Relaxed structures from a DFT study of interstitial Si in In3AlAs4 (P-43m)

They can include metastable forms and reference structures, such as a clean host or a free molecule. Learned potentials proposed many of the starting structures, and made any amorphous part.

A periodic cell (Al6As24In18Si, charge +2), relaxed in r2SCAN+rVV10:
49
Lattice="-5.9727 -5.9727 5.9727 -5.9727 5.9727 5.9727 -5.9727 0 -11.9455" pbc="T T T"
In -8.898 0.024 -9.011
As -10.507 -1.46 -7.406
As -7.425 1.395 -7.356
In -8.798 -3.016 -5.973
Al -5.963 -0.029 -5.952
In -8.965 2.982 -5.96
Al -11.947 5.893 -5.96
As -10.507 -4.55 -4.53
As -7.375 -1.427 -4.496
As -10.498 1.418 -4.537
As -4.553 1.417 -4.546
As -13.366 4.487 -4.538
In -3.043 -0.073 -3.048
In -8.952 0 -2.983
In -11.918 2.962 -2.989
In -5.993 2.96 -2.999
In -11.937 -2.995 -2.833
As -13.321 1.363 -1.464
As -10.475 -1.411 -1.394
As -4.545 -1.441 -1.417
As -7.412 1.429 -1.434
As -10.534 4.525 -1.423
In -8.964 -3.028 0
Al -11.924 -0.019 0.034
Al -5.999 -0.017 -0.025
In -8.96 2.979 -0.001
As -13.378 -1.444 1.423
As -7.443 -1.42 1.396
As -10.507 1.431 1.435
As -7.388 4.522 1.425
As -4.606 1.372 1.469
In -5.978 -2.997 2.837
In -8.964 -0.004 2.978
In -11.929 2.961 3.001
In -6.003 2.972 2.999
In -14.874 -0.069 3.053
As -7.408 -4.56 4.542
As -10.544 -1.425 4.496
As -7.423 1.416 4.536
As -4.552 4.501 4.543
As -13.365 1.419 4.555
In -9.124 -3.02 5.973
Si -5.97 -3.023 5.969
Al -11.954 -0.03 5.959
Al -5.972 0.061 5.972
In -8.957 2.98 5.958
As -7.403 -1.468 7.401
As -10.489 1.387 7.362
In -9.013 0.013 9.004

A periodic cell (Al6As24In18Si, charge +4), relaxed in r2SCAN+rVV10:
49
Lattice="-5.9727 -5.9727 5.9727 -5.9727 5.9727 5.9727 -5.9727 0 -11.9455" pbc="T T T"
As -7.319 -1.341 -10.59
In -8.907 0.033 -8.776
As -10.481 -1.475 -7.352
As -7.33 1.474 -7.349
In -8.877 -3.004 -5.967
Al -11.872 0.011 -5.942
Al -5.916 -0.004 -5.95
In -8.874 3.003 -5.889
As -10.456 -4.58 -4.549
As -13.28 -1.395 -4.477
As -7.377 -1.398 -4.536
As -4.484 1.447 -4.548
As -10.464 1.451 -4.545
In -2.902 -0.064 -3.175
In -11.893 -3.013 -2.976
In -14.846 0.049 -2.959
In -8.939 -0.004 -2.974
In -11.811 2.939 -2.905
As -7.37 1.432 -1.46
As -10.464 -1.453 -1.45
As -16.401 -1.385 -1.37
As -4.467 -1.41 -1.408
As -13.31 1.438 -1.409
As -10.461 4.594 -1.437
In -8.928 2.976 -0.057
In -8.923 -3.004 -0.044
Si -17.748 0.016 0.013
Al -11.865 -0.017 -0.015
Al -6.048 0.006 0.01
Al -2.998 0.032 -0.021
As -7.287 4.493 1.334
As -7.406 -1.458 1.421
As -13.269 -1.425 1.439
As -10.441 1.439 1.394
As -4.477 1.42 1.433
In -5.862 -2.903 2.904
In -8.934 0.003 2.941
In -11.983 2.91 2.87
In -11.891 -3.012 2.987
In -14.825 -0.039 2.981
In -5.996 3.096 3.081
As -10.459 -1.429 4.494
As -13.306 1.439 4.541
As -7.302 1.358 4.485
As -7.3 -4.615 4.611
Al -11.853 0.011 5.924
In -8.878 2.828 5.922
In -8.889 -2.803 6.016
As -10.462 1.404 7.428

A periodic cell (Al6As24In18Si), relaxed in r2SCAN+rVV10:
49
Lattice="-5.9727 -5.9727 5.9727 -5.9727 5.9727 5.9727 -5.9727 0 -11.9455" pbc="T T T"
As -10.424 4.442 -7.491
As -7.398 1.131 -7.423
In -8.775 2.967 -6.074
Al -5.926 -0.119 -5.921
In -9.054 -2.994 -5.838
As -10.435 1.535 -4.595
As -10.498 -4.819 -4.525
As -7.441 -1.428 -4.481
As -4.574 1.418 -4.532
Si -12.624 -4.201 -3.631
In -11.971 -1.899 -3.045
In -3.016 -0.022 -2.987
In -8.861 0.178 -2.991
In -11.956 2.996 -2.998
In -5.995 -2.937 -2.919
As -4.538 -1.428 -1.391
As -13.411 1.511 -1.358
As -7.294 1.517 -1.424
As -10.482 4.439 -1.376
As -10.344 -1.133 -1.257
In -8.974 -3.053 -0.014
Al -5.981 -0.009 -0.002
Al -11.938 0.152 0.11
In -8.905 2.927 0.065
As -13.267 -1.449 1.432
As -7.501 -1.384 1.401
As -1.449 -1.439 1.435
As -4.537 1.344 1.447
As -7.401 4.618 1.373
As -10.502 1.494 1.558
In -5.935 3.05 2.817
In -6.117 -2.944 2.951
In -11.775 -2.877 3.07
In -14.866 -0.153 3.058
In -3.169 -0.217 3.055
In -9.007 -0.033 3.094
As -7.368 1.566 4.382
As -7.336 -4.651 4.491
As -13.357 1.397 4.531
As -4.718 -1.532 4.662
As -10.297 -1.56 4.773
Al -11.863 -0.016 5.929
Al -5.942 0.247 5.853
Al -5.914 5.81 5.88
In -8.918 2.958 5.952
In -8.501 -3.274 6.39
As -7.631 -0.865 7.169
As -10.603 1.554 7.382
In -9.108 0.221 9.032

A periodic cell (Al6As24In18Si, charge -2), relaxed in r2SCAN+rVV10:
49
Lattice="-5.9727 -5.9727 5.9727 -5.9727 5.9727 5.9727 -5.9727 0 -11.9455" pbc="T T T"
As -7.404 1.525 -7.539
In -9.191 -2.746 -6.166
Al -5.996 0.087 -6.093
In -8.984 2.952 -6.01
Si -10.801 -4.209 -4.881
As -7.501 -1.272 -4.739
As -4.507 1.399 -4.659
As -10.592 1.439 -4.611
As -9.192 -4.073 -3.195
In -6.488 -3.184 -3.167
In -12.082 -2.811 -3.195
In -5.947 2.91 -3.082
In -12.015 2.984 -3.062
In -3.07 -0.074 -3.013
In -9.035 0.013 -3.04
In -14.917 0.103 -2.843
As -4.784 -1.514 -1.616
As -10.699 -1.307 -1.496
As -7.467 1.453 -1.489
As -10.571 4.469 -1.429
As -13.419 1.583 -1.349
In -9.107 -3.148 -0.413
Al -6.048 -0.035 -0.09
Al -12.012 0.085 0.015
In -9.058 2.907 0.035
As -7.592 -1.48 1.218
As -1.516 -1.452 1.333
As -4.587 1.434 1.294
As -13.371 -1.483 1.391
As -7.433 4.455 1.45
As -10.624 1.419 1.506
In -6.135 -2.935 2.847
In -8.991 -0.052 2.928
In -2.992 0.092 2.859
In -5.984 2.913 2.948
In -14.436 -0.381 3.509
As -4.724 -1.226 4.293
As -7.418 -4.608 4.455
As -10.498 -1.51 4.498
As -7.519 1.473 4.481
As -4.562 4.498 4.492
As -12.992 1.274 4.957
In -8.926 -3.028 5.889
Al -6.086 0.068 5.891
In -9.139 3.027 5.862
Al -5.974 5.93 5.936
Al -11.688 -0.192 6.234
As -7.609 -1.248 7.311
As -10.449 1.475 7.535

A periodic cell (Al6As24In18Si, charge -1, atomic moments summing to 0.4 μB), relaxed in r2SCAN+rVV10:
49
Lattice="-5.9727 -5.9727 5.9727 -5.9727 5.9727 5.9727 -5.9727 0 -11.9455" pbc="T T T"
As -7.374 1.176 -7.43
In -8.793 2.967 -6.055
Al -5.928 -0.103 -5.917
In -9.223 -2.948 -5.685
As -10.433 1.513 -4.566
As -10.546 -4.969 -4.527
As -7.451 -1.403 -4.474
As -4.571 1.427 -4.525
Si -12.49 -4.031 -3.531
In -11.62 -1.698 -3.548
In -3.019 -0.015 -2.978
In -11.974 2.975 -2.977
In -6.004 -2.93 -2.937
In -14.982 0.186 -2.879
In -8.861 0.16 -2.912
As -4.55 -1.434 -1.39
As -7.277 1.541 -1.406
As -10.49 4.431 -1.359
As -10.451 -1.146 -1.279
As -13.471 1.589 -1.275
In -9.026 -3.004 -0.038
Al -5.992 -0.015 0.001
Al -11.967 0.167 0.093
In -8.916 2.917 0.085
As -13.264 -1.454 1.428
As -7.524 -1.377 1.4
As -4.54 1.315 1.447
As -7.412 4.627 1.368
As -10.513 1.48 1.568
In -5.938 3.041 2.789
In -6.12 -2.938 2.937
In -3.11 -0.209 3.043
In -11.759 -2.848 3.081
In -14.848 -0.184 3.079
In -9.008 -0.019 3.128
As -7.347 1.578 4.396
As -4.434 4.412 4.419
As -7.324 -4.662 4.496
As -13.381 1.428 4.537
As -4.702 -1.511 4.617
As -10.289 -1.556 4.802
Al -5.94 5.723 5.831
Al -11.87 0 5.92
Al -5.95 0.199 5.884
In -8.965 2.915 5.956
In -8.365 -3.43 6.559
As -7.816 -0.863 7.003
As -10.602 1.512 7.432
As -7.438 4.478 7.381

A periodic cell (Al6As24In18Si, charge +1, atomic moments summing to 0.4 μB), relaxed in r2SCAN+rVV10:
49
Lattice="-5.9727 -5.9727 5.9727 -5.9727 5.9727 5.9727 -5.9727 0 -11.9455" pbc="T T T"
Al -6.028 -0.024 -11.888
As -10.527 -1.48 -7.389
As -7.437 1.395 -7.387
In -8.859 -2.998 -5.977
Al -11.931 0.027 -5.979
Al -5.972 -0.009 -5.983
In -8.962 2.982 -5.972
As -4.546 1.429 -4.596
As -10.41 -4.587 -4.48
As -13.395 -1.392 -4.515
As -7.366 -1.427 -4.531
As -10.495 1.425 -4.548
In -3.066 -0.099 -3.109
In -8.937 -0.004 -3.012
In -11.921 2.976 -3.009
In -5.959 2.959 -3.016
In -15.003 0.035 -2.894
In -11.927 -3.01 -2.828
As -7.393 1.425 -1.46
As -10.47 -1.398 -1.408
As -4.546 -1.441 -1.43
As -13.323 1.407 -1.445
As -10.523 4.52 -1.424
In -8.935 -2.999 -0.016
Al -11.918 -0.001 0.019
Al -5.982 0.003 -0.027
In -8.948 2.96 -0.025
As -13.351 -1.452 1.411
As -7.405 -1.416 1.396
As -10.494 1.431 1.432
As -4.575 1.396 1.449
As -7.377 4.512 1.398
In -5.959 -2.988 2.884
In -8.937 -0.002 2.969
In -3.008 -0.033 2.99
In -11.927 2.971 2.983
In -5.976 2.982 2.995
In -14.823 -0.097 3.073
As -7.454 -4.589 4.422
As -10.533 -1.408 4.49
As -7.393 1.42 4.529
As -13.336 1.424 4.559
As -4.581 4.536 4.583
In -9.11 -3.018 5.947
In -8.937 2.981 5.943
Al -11.926 -0.01 5.971
Si -6.245 -3.274 6.235
As -10.474 1.413 7.376
As -7.422 4.517 7.421

A periodic cell (Al6As24In18Si, charge +3, atomic moments summing to 0.5 μB), relaxed in r2SCAN+rVV10:
49
Lattice="-5.9727 -5.9727 5.9727 -5.9727 5.9727 5.9727 -5.9727 0 -11.9455" pbc="T T T"
In -8.896 0.04 -8.792
As -10.469 -1.455 -7.351
As -7.323 1.486 -7.348
In -8.879 -3.002 -5.963
Al -5.926 -0.01 -5.955
Al -11.876 0.013 -5.945
In -8.884 3.008 -5.892
As -4.504 1.457 -4.566
As -13.299 4.596 -4.584
As -10.465 -4.57 -4.548
As -13.29 -1.388 -4.478
As -7.355 -1.432 -4.531
As -10.441 1.424 -4.542
In -2.917 -0.029 -3.157
In -11.887 -2.999 -2.982
In -8.903 -0.013 -2.976
In -14.862 0.042 -2.948
In -11.809 2.955 -2.948
As -10.458 -1.441 -1.452
As -7.347 1.435 -1.458
As -16.424 -1.387 -1.362
As -4.482 -1.434 -1.438
As -13.306 1.453 -1.427
As -10.463 4.571 -1.426
In -8.919 -2.999 -0.044
Si -17.792 0.023 0.021
Al -11.874 -0.005 -0.026
Al -6.015 -0.004 0.012
Al -2.99 0.003 -0.011
In -8.913 2.973 -0.05
As -7.38 -1.476 1.428
As -13.282 -1.41 1.435
As -10.432 1.42 1.385
As -4.478 1.444 1.444
As -7.306 4.507 1.355
In -5.853 -2.933 2.942
In -8.911 -0.003 2.937
In -11.93 2.907 2.899
In -11.888 -2.99 2.983
In -14.855 -0.037 2.985
In -5.968 3.08 3.059
As -10.465 -1.406 4.497
As -13.325 1.434 4.527
As -7.302 1.365 4.488
As -7.317 -4.581 4.591
Al -11.884 0.011 5.928
In -8.89 2.831 5.933
In -8.892 -2.812 6.003
As -10.475 1.385 7.424

A periodic cell (Al6As24In18Si, charge +1, atomic moments summing to 0.5 μB), relaxed in r2SCAN+rVV10:
49
Lattice="-5.9727 -5.9727 5.9727 -5.9727 5.9727 5.9727 -5.9727 0 -11.9455" pbc="T T T"
In -8.887 0.03 -8.974
As -7.314 1.488 -7.46
In -8.976 -3.047 -6.098
Al -5.982 -0.046 -6.07
In -8.907 3.044 -6.086
As -7.453 -1.439 -4.705
As -10.635 1.591 -4.749
As -10.456 -4.559 -4.57
As -13.286 -1.418 -4.567
As -4.698 1.205 -4.377
In -9.05 0.163 -3.364
In -11.811 -2.949 -3.03
In -11.962 3.044 -3.006
In -2.907 -0.073 -2.93
In -6.012 2.965 -2.948
In -6.177 -2.773 -2.818
As -13.323 1.401 -1.493
As -10.467 4.532 -1.471
As -10.4 -1.349 -1.364
As -7.486 1.392 -1.35
As -4.491 -1.403 -1.343
Si -7.956 -1.097 -1.144
Al -17.891 0.022 -0.016
Al -11.918 0.075 0.055
Al -5.815 0.112 0.112
In -9.07 2.963 0.093
In -9.123 -3.329 0.174
As -13.327 -1.456 1.39
As -7.472 -1.388 1.356
As -1.425 -1.41 1.381
As -7.401 4.504 1.404
As -4.438 1.544 1.498
As -10.682 1.554 1.572
In -5.946 -2.991 2.889
In -14.877 -0.033 2.937
In -9.053 0.042 2.931
In -5.964 3.025 3.006
As -4.519 -1.428 4.45
As -7.348 -4.519 4.503
As -10.489 -1.473 4.526
As -7.411 1.402 4.462
As -13.397 1.362 4.583
In -8.871 -2.971 5.948
Al -5.975 -0.017 5.861
Al -11.922 -0.06 5.952
In -8.916 2.935 5.961
As -10.496 1.392 7.351
In -8.919 -0.006 8.896
As -10.491 -1.371 10.474

A periodic cell (Al6As24In18Si, charge +1, atomic moments summing to 0.5 μB), relaxed in r2SCAN+rVV10:
49
Lattice="-5.9727 -5.9727 5.9727 -5.9727 5.9727 5.9727 -5.9727 0 -11.9455" pbc="T T T"
As -7.402 -1.402 -10.476
As -7.321 1.343 -7.467
Al -5.901 -0.036 -5.958
In -8.866 3.009 -6.035
Al -11.871 5.897 -6.037
In -8.953 -2.953 -5.895
As -10.447 1.502 -4.563
As -10.497 -4.613 -4.465
As -7.39 -1.378 -4.516
As -4.533 1.443 -4.528
Si -12.929 -4.577 -3.939
In -5.962 -2.927 -2.954
In -2.992 -0.01 -2.976
In -8.876 0.124 -2.981
In -11.922 3.008 -2.981
In -11.846 -2.423 -2.929
As -4.537 -1.404 -1.398
As -13.375 1.486 -1.387
As -7.324 1.498 -1.409
As -10.474 4.494 -1.392
As -10.345 -1.237 -1.27
In -8.902 -3.028 0.037
Al -5.964 0.013 0.015
In -8.913 2.97 0.044
Al -11.931 0.105 0.077
As -13.314 -1.424 1.428
As -7.423 -1.383 1.444
As -7.391 4.602 1.408
As -4.531 1.405 1.464
As -10.493 1.487 1.505
In -5.969 3.033 2.911
In -6.041 -2.973 2.967
In -11.854 -2.921 3.023
In -8.967 0.012 3.043
In -3.197 -0.164 3.113
In -14.88 -0.078 3.051
As -7.362 -4.588 4.527
As -13.339 1.435 4.529
As -7.386 1.522 4.49
As -10.416 -1.458 4.642
As -4.693 -1.518 4.688
Al -11.9 0.016 5.962
Al -5.974 0.17 5.952
In -8.945 3.004 5.97
In -8.815 -3.054 6.092
As -7.458 -1.15 7.361
As -10.543 1.505 7.399
In -9.02 0.146 9.001
As -10.456 -1.466 10.457

A periodic cell (Al6As24In18Si), relaxed in r2SCAN+rVV10:
49
Lattice="-5.9727 -5.9727 5.9727 -5.9727 5.9727 5.9727 -5.9727 0 -11.9455" pbc="T T T"
In -8.859 -0.072 -8.723
As -7.662 1.862 -7.352
As -10.512 -1.567 -7.332
As -6.433 -1.293 -6.79
In -9.226 3.24 -5.84
In -9.058 -3.098 -5.739
Al -6.268 0.759 -5.699
As -10.48 1.277 -4.655
Si -7.298 -1.613 -4.554
As -10.668 -4.668 -4.385
As -13.396 4.459 -4.437
In -8.77 0.012 -3.114
In -11.997 2.647 -3.102
In -11.944 -2.888 -2.959
In -14.969 -0.059 -2.919
In -3.044 -0.071 -2.908
As -10.23 3.969 -1.616
As -10.43 -1.349 -1.488
As -7.305 1.328 -1.355
As -4.544 -1.52 -1.344
As -13.462 1.355 -1.341
In -8.948 -2.884 0.024
Al -11.947 -0.049 0.002
Al -5.89 -0.058 0.103
Al -0.173 0 0.082
In -8.866 2.714 0.197
As -13.401 -1.409 1.506
As -7.371 -1.439 1.521
As -7.457 4.489 1.5
As -10.45 -4.352 1.61
As -10.552 1.29 1.553
As -4.497 1.335 1.591
In -5.994 -3.059 3.049
In -5.999 2.927 3.036
In -8.962 -0.081 3.097
In -14.975 -0.03 3.115
In -11.961 2.921 3.06
In -11.991 -2.898 3.153
As -7.516 -4.536 4.605
As -7.429 1.402 4.602
As -4.745 4.646 4.565
As -10.548 -1.41 4.7
As -13.429 1.415 4.65
Al -5.995 -0.098 5.917
In -9.038 -3.027 6.096
Al -12.014 -0.012 6.076
In -8.982 2.924 6.071
As -7.441 -1.423 7.414
As -10.553 1.375 7.478

A periodic cell (Al12As48In36Si, charge +2), relaxed in r2SCAN+rVV10:
97
Lattice="5.9727 11.9455 5.9727 5.9727 5.9727 -11.9455 -5.9727 11.9455 -5.9727" pbc="T T T"
As 1.415 16.483 -13.378
In 2.994 14.951 -11.941
Al 0.016 17.907 -11.927
In 2.996 20.899 -11.917
As 4.547 10.502 -10.517
As 1.438 13.371 -10.54
As -1.413 16.461 -10.527
As 4.545 16.501 -10.514
As 1.429 19.342 -10.51
As 4.542 22.471 -10.514
As 7.396 25.312 -10.52
In 0.032 14.933 -8.962
In 5.968 14.951 -8.957
In 2.989 17.923 -8.955
In 0.006 20.902 -8.958
In 5.943 20.898 -8.967
In 2.976 23.888 -8.961
In 5.974 26.856 -8.96
In 2.93 11.995 -8.893
In 5.974 8.957 -8.784
As 4.511 7.36 -7.356
As 1.42 10.487 -7.387
As 7.435 10.551 -7.357
As -1.384 13.332 -7.435
As 4.563 13.378 -7.396
As 1.441 16.487 -7.4
As 7.401 16.489 -7.381
As 4.54 19.347 -7.397
As 1.429 22.455 -7.404
As 7.358 22.496 -7.433
As 4.539 25.314 -7.409
Al 0.02 11.933 -5.959
In -2.81 14.929 -5.972
In 2.987 14.928 -5.968
In 8.952 14.908 -5.976
Al 0.027 17.922 -5.98
Al 5.947 17.906 -5.976
In 2.984 20.905 -5.977
In 8.785 20.903 -5.971
Al 5.949 23.898 -5.967
In 2.985 8.961 -5.94
Al 5.966 11.95 -5.947
As -1.431 10.51 -4.559
As 1.406 7.399 -4.536
As 4.546 10.515 -4.533
As -4.548 13.384 -4.548
As 1.435 13.369 -4.544
As 7.394 13.377 -4.535
As -1.384 16.524 -4.512
As 4.54 16.482 -4.543
As 10.501 16.462 -4.534
As 1.435 19.349 -4.55
As 7.356 19.312 -4.509
As 4.539 22.461 -4.549
In -2.989 5.984 -2.988
In 3.054 6.022 -3.044
In 0.006 8.979 -2.978
In 2.992 11.95 -2.985
In 0.029 14.926 -2.978
In 5.968 14.934 -2.988
In 2.983 17.915 -2.996
In 8.956 17.904 -2.987
In -0.004 20.881 -2.992
In 5.941 20.909 -2.979
In 2.984 23.876 -2.988
In -2.922 11.901 -2.923
As 1.429 4.529 -1.427
As -1.44 7.421 -1.441
As 4.55 7.406 -1.411
As 1.433 10.529 -1.427
As -1.413 13.395 -1.413
As 4.548 13.375 -1.432
As 1.431 16.498 -1.43
As 7.396 16.489 -1.432
As -1.425 19.342 -1.424
As 4.534 19.341 -1.433
As 1.439 22.433 -1.443
Si -0.002 2.985 -0.004
Al 0.004 6.072 0.004
In 2.99 8.978 -0.005
Al 0.002 11.941 0.001
Al 5.968 11.934 -0.025
In 2.978 14.925 -0.029
In 8.967 14.936 -0.031
Al -0.001 17.908 0
Al 5.977 17.926 -0.023
In 2.984 20.883 0.003
Al 0 23.784 0
As 1.445 7.427 1.444
As 4.564 10.517 1.429
As 7.435 13.339 1.384
As 1.413 13.397 1.415
As 4.511 16.524 1.385
In 5.973 14.932 2.812
In 2.921 11.897 2.922
In 2.991 5.984 2.99
As 4.547 13.386 4.547

A periodic cell (Al12As48In36Si, charge +4), relaxed in r2SCAN+rVV10:
97
Lattice="5.9727 11.9455 5.9727 5.9727 5.9727 -11.9455 -5.9727 11.9455 -5.9727" pbc="T T T"
In 2.971 11.985 -14.929
In 0.048 14.837 -14.833
As 4.531 13.387 -13.376
As 1.408 16.504 -13.376
As 4.519 19.336 -13.392
In 2.973 20.876 -11.95
In 2.976 9.159 -11.895
Al -0.007 11.958 -11.924
In 2.976 14.93 -11.945
Al -0.01 17.898 -11.909
Al 5.96 23.84 -11.946
As 4.582 10.571 -10.464
As 1.419 13.386 -10.514
As -1.447 16.478 -10.507
As 4.518 16.528 -10.52
As 1.412 19.342 -10.519
As 7.357 19.383 -10.549
As 4.521 22.444 -10.527
As 7.364 25.321 -10.546
In 5.862 14.836 -9.077
In 5.965 8.944 -8.964
In -2.974 11.987 -8.955
In -0.002 14.944 -8.957
In 2.937 17.917 -8.951
In 5.934 20.9 -8.962
In 2.969 23.846 -8.963
In -0.101 9.07 -8.855
In 2.976 11.997 -8.941
In 2.973 6.021 -8.765
As 1.463 10.53 -7.385
As 7.403 10.489 -7.414
As -1.408 13.364 -7.407
As 4.544 13.396 -7.363
As 1.4 16.499 -7.389
As 7.394 16.511 -7.385
As 4.497 19.364 -7.416
As 1.401 22.448 -7.413
As 7.36 22.483 -7.436
As 4.484 25.289 -7.384
As 4.579 7.441 -7.346
As 10.526 19.267 -7.322
Al -0.008 5.985 -5.966
Si -5.877 11.939 -5.972
Al 0.005 11.943 -5.968
Al 5.97 11.91 -5.992
In 8.947 14.735 -6.028
In -2.976 14.915 -6.025
In 2.938 14.94 -5.973
Al -0.039 17.913 -5.968
Al 5.814 17.916 -5.972
Al 8.877 17.923 -5.98
In 2.932 20.895 -5.976
In 2.972 2.984 -5.941
In -2.973 8.959 -5.934
In 2.978 8.969 -5.925
As -1.408 10.505 -4.55
As -4.557 13.334 -4.58
As -1.453 16.457 -4.558
As 10.527 16.565 -4.627
As 7.394 19.329 -4.563
As 4.507 22.454 -4.567
As 1.416 7.393 -4.542
As 4.547 10.525 -4.538
As 7.369 13.345 -4.52
As 1.419 13.367 -4.546
As 4.496 16.476 -4.526
As 1.392 19.352 -4.538
In 0.042 3.088 -3.084
In 2.97 5.965 -2.992
In 5.948 8.94 -2.995
In 0.005 8.951 -2.982
In -2.97 11.893 -2.995
In 2.976 11.947 -3
In -0.022 14.91 -3.002
In 5.935 14.922 -2.999
In -3.008 17.87 -3.015
In 2.932 17.919 -2.996
In -0.022 20.909 -2.983
As -1.401 19.283 -1.481
As 1.403 4.536 -1.413
As 4.525 7.384 -1.44
As 1.422 10.524 -1.444
As 4.528 13.37 -1.44
As 7.359 16.447 -1.415
As 1.4 16.475 -1.447
As 4.511 19.326 -1.441
As 1.412 22.489 -1.402
In 2.968 8.949 -0.056
Al -0.011 5.996 -0.015
Al -0.016 11.933 -0.034
Al 5.963 11.946 -0.041
In 2.968 14.93 -0.047
As 1.452 7.392 1.406
As 4.572 10.472 1.371
As 7.366 13.348 1.434
As 4.479 16.512 1.4
In 2.966 11.902 2.782

A periodic cell (Al12As48In36Si), relaxed in r2SCAN+rVV10:
97
Lattice="5.9727 11.9455 5.9727 5.9727 5.9727 -11.9455 -5.9727 11.9455 -5.9727" pbc="T T T"
As 1.413 19.108 -16.504
In 3.023 17.839 -14.871
As 1.435 16.42 -13.369
In 3.019 14.902 -11.941
Al 0.038 17.816 -11.913
In 2.999 20.885 -11.929
Al 5.975 23.888 -11.934
In 3.434 8.693 -11.506
As 4.344 11.084 -10.75
As 1.315 13.475 -10.527
As -1.478 16.501 -10.5
As 4.541 16.506 -10.53
As 1.41 19.342 -10.535
As 7.37 19.39 -10.5
As 4.561 22.455 -10.496
As 7.412 25.275 -10.483
Si 5.282 7.795 -9.594
In 5.967 10.078 -8.993
In -2.976 11.947 -8.957
In 5.976 14.972 -8.964
In 2.996 17.944 -8.968
In 8.932 17.95 -8.969
In 2.993 23.893 -8.954
In 5.952 26.853 -8.986
In 2.839 12.156 -8.899
In -0.082 14.987 -8.919
In 6.051 20.997 -8.862
In 8.898 23.829 -8.848
As 4.527 7.12 -7.435
As 1.437 10.521 -7.415
As -1.485 13.407 -7.363
As 4.544 13.442 -7.373
As 1.423 16.516 -7.416
As 7.404 16.506 -7.394
As 4.55 19.373 -7.418
As 1.425 22.462 -7.408
As 4.577 25.283 -7.398
As 7.601 10.833 -7.21
As 7.578 22.303 -7.181
In 3.089 8.936 -6.093
Al -0.003 11.972 -5.998
In 8.953 14.931 -5.975
In 2.974 14.99 -5.954
Al -0.019 17.916 -5.997
Al 5.957 17.934 -5.986
In 2.991 20.909 -5.977
Al 6.039 23.832 -6.005
In 3.016 26.818 -5.957
Al -0.019 5.982 -5.935
Al 5.975 12.088 -5.874
In -3.095 14.932 -5.907
As 1.484 7.438 -4.609
As 4.559 10.525 -4.586
As -1.438 10.551 -4.609
As 1.425 13.392 -4.565
As -1.455 16.491 -4.554
As 1.425 19.325 -4.581
As 4.549 22.48 -4.555
As 7.404 13.461 -4.455
As 4.535 16.528 -4.532
As 10.492 16.48 -4.543
As 7.369 19.311 -4.516
In 0.05 9.046 -3.108
In 0.031 20.916 -3.058
In 2.952 5.995 -2.979
In 5.969 8.968 -3
In 2.975 11.94 -3.02
In -0.001 14.945 -3.001
In 8.77 17.735 -2.956
In 2.971 17.939 -2.974
In -2.869 18.072 -3.019
In 5.962 20.917 -3.004
In 5.89 14.945 -2.942
As -1.411 7.53 -1.587
As 1.489 22.37 -1.485
As 1.386 4.573 -1.417
As 4.534 7.417 -1.443
As 1.419 10.547 -1.448
As 4.502 13.347 -1.423
As -1.426 13.385 -1.438
As 1.42 16.49 -1.429
As 4.564 19.342 -1.431
As -1.351 19.423 -1.414
As 7.305 16.384 -1.311
Al 0.037 6.212 -0.143
Al 0.02 23.748 -0.105
In 3.017 9.027 -0.031
Al 0.005 11.97 0.006
Al 5.977 11.953 -0.008
In 2.981 14.937 0.011
In 2.993 20.846 0.017
As 1.469 7.488 1.408
As 4.545 10.557 1.428
As 7.399 13.363 1.44
As 4.504 16.521 1.457
In 5.961 14.952 2.959
As 4.609 13.322 4.497

A periodic cell (Al12As48In36Si, charge +1, atomic moments summing to 0.4 μB), relaxed in r2SCAN+rVV10:
97
Lattice="5.9727 11.9455 5.9727 5.9727 5.9727 -11.9455 -5.9727 11.9455 -5.9727" pbc="T T T"
In 2.978 11.954 -14.932
In 3.083 17.839 -14.829
As 4.537 13.369 -13.375
As 1.422 16.466 -13.352
As 4.537 25.319 -13.364
As 4.565 19.367 -13.339
In 2.989 14.914 -11.93
Al 0.007 17.894 -11.916
Al 5.963 17.902 -11.938
In 2.984 20.896 -11.914
Al 5.963 23.886 -11.941
Si 5.681 8.679 -11.665
As 4.506 10.558 -10.481
As 1.416 13.365 -10.516
As 7.401 13.373 -10.514
As -1.434 16.478 -10.512
As 4.532 16.484 -10.509
As 1.421 19.338 -10.506
As 7.361 19.367 -10.539
As 4.532 22.471 -10.511
As 7.385 25.317 -10.513
In -0.001 14.935 -8.958
In 5.951 14.914 -8.963
In 2.976 17.908 -8.952
In 5.935 20.898 -8.959
In 2.969 23.891 -8.955
In 2.896 11.984 -8.866
In 5.968 26.865 -8.948
In 5.973 8.935 -8.782
As 1.393 10.482 -7.363
As 7.424 10.55 -7.354
As -1.406 13.345 -7.417
As 4.537 13.371 -7.382
As 1.423 16.483 -7.392
As 7.373 16.47 -7.398
As 4.525 19.342 -7.394
As 1.419 22.456 -7.402
As 7.347 22.494 -7.423
As 4.528 25.318 -7.401
As 4.506 7.356 -7.341
Al -0.013 5.988 -5.977
In -2.89 14.929 -5.968
In 2.97 14.927 -5.957
In 8.939 14.917 -5.973
Al 0.006 17.928 -5.972
Al 5.935 17.896 -5.978
In 2.972 20.905 -5.969
In 8.779 20.878 -5.976
Al 5.937 23.899 -5.957
In 2.97 8.951 -5.929
Al -0.011 11.934 -5.949
Al 5.955 11.948 -5.941
Al 11.891 17.89 -5.921
As 1.424 7.375 -4.528
As -1.426 10.484 -4.54
As 4.534 10.512 -4.528
As -4.453 13.343 -4.479
As 1.419 13.361 -4.535
As 7.383 13.379 -4.53
As -1.404 16.512 -4.524
As 4.526 16.481 -4.534
As 10.482 16.466 -4.517
As 7.333 19.306 -4.505
As 1.42 19.355 -4.537
As 4.521 22.465 -4.536
In 2.978 5.941 -2.973
In 0.009 8.94 -2.98
In 5.965 8.95 -2.979
In 2.974 11.938 -2.973
In 0.008 14.931 -2.98
In 5.957 14.934 -2.974
In 2.971 17.919 -2.987
In 8.941 17.911 -2.974
In -0.008 20.902 -2.973
In 5.926 20.909 -2.971
In 2.963 23.885 -2.972
As 1.407 4.488 -1.408
As 4.542 7.383 -1.437
As 1.419 10.508 -1.42
As 4.533 13.369 -1.423
As 1.419 16.494 -1.424
As 7.381 16.491 -1.416
As 4.514 19.348 -1.421
As 1.394 22.477 -1.405
Al 0.002 5.994 -0.002
In 2.986 8.937 -0.02
Al 5.963 11.936 -0.011
In 2.975 14.931 -0.012
In 8.957 14.937 -0.007
In 2.958 20.904 0.004
As 4.547 10.489 1.408
As 7.412 13.352 1.401
As 4.515 16.515 1.404
In 2.884 11.862 2.879
In 5.964 14.934 2.887
In 2.987 5.981 2.985
As 4.475 13.343 4.446
